Relaxed crystal structures

Au3Al8 (Cmmm), relaxed in r2SCAN:
{"group": "Cmmm", "cell": {"a": 4.274, "b": 21.569, "c": 4.258}, "sites": [["Au", "2a", 0, 0, 0], ["Au", "4j", 0, 0.3619, 0.5], ["Al", "4i", 0, 0.4307, 0], ["Al", "4j", 0, 0.0684, 0.5], ["Al", "4i", 0, 0.29, 0], ["Al", "4j", 0, 0.2054, 0.5]]}

AuAl (Pnma), relaxed in LDA:
{"group": "Pnma", "cell": {"a": 6.123, "b": 3.533, "c": 6.153}, "sites": [["Au", "4c", 0.01, 0.25, 0.1857], ["Al", "4c", 0.1768, 0.25, 0.5752]]}

Au4Al3 (I4/mmm), relaxed in r2SCAN:
{"group": "I4/mmm", "cell": {"a": 3.408, "c": 19.775}, "sites": [["Al", "2a", 0, 0, 0], ["Al", "4e", 0, 0, 0.1473], ["Au", "4e", 0, 0, 0.4301], ["Au", "4e", 0, 0, 0.2904]]}

ZrAu4Al2 (I4/mmm), relaxed in r2SCAN:
{"group": "I4/mmm", "cell": {"a": 3.475, "c": 20.281}, "sites": [["Zr", "2a", 0, 0, 0], ["Au", "4e", 0, 0, 0.1614], ["Au", "4e", 0, 0, 0.4208], ["Al", "4e", 0, 0, 0.2905]]}

AuAl (P4/nmm), relaxed in r2SCAN:
{"group": "P4/nmm", "origin": 2, "cell": {"a": 3.57, "c": 5.261}, "sites": [["Al", "2c", 0.25, 0.25, 0.1598], ["Au", "2c", 0.25, 0.25, 0.6714]]}

AuAl (P21/m), relaxed in LDA:
{"group": "P2_1/m", "cell": {"a": 3.113, "b": 4.739, "c": 5.142, "beta": 118.86}, "sites": [["Al", "2e", -0.1239, 0.25, 0.1167], ["Au", "2e", 0.0067, 0.25, 0.6606]]}

Au4Al3 (I4/mmm), relaxed in r2SCAN:
{"group": "I4/mmm", "cell": {"a": 3.476, "c": 19.12}, "sites": [["Au", "4e", 0, 0, 0.1571], ["Au", "4e", 0, 0, 0.4289], ["Al", "2a", 0, 0, 0], ["Al", "4e", 0, 0, 0.2924]]}

AuAl (P212121), relaxed in r2SCAN:
{"group": "P2_12_12_1", "cell": {"a": 5.8, "b": 5.255, "c": 4.535}, "sites": [["Au", "4a", 0.2372, 0.1643, 0.1036], ["Al", "4a", 0.8692, 0.8688, 0.9007]]}

AuAl (P21/c), relaxed in r2SCAN:
{"group": "P2_1/c", "cell": {"a": 4.575, "b": 5.195, "c": 6.178, "beta": 107.71}, "sites": [["Au", "4e", 0.2492, 0.1611, 0.9966], ["Al", "4e", 0.2902, 0.6381, 0.1095]]}

AuAl (C2/m), relaxed in r2SCAN:
{"group": "C2/m", "cell": {"a": 12.943, "b": 4.17, "c": 5.48, "beta": 106.21}, "sites": [["Au", "2a", 0, 0, 0], ["Au", "2c", 0, 0, 0.5], ["Au", "4i", 0.2323, 0, 0.3148], ["Al", "4i", 0.1865, 0, 0.8335], ["Al", "4i", 0.422, 0, 0.6895]]}
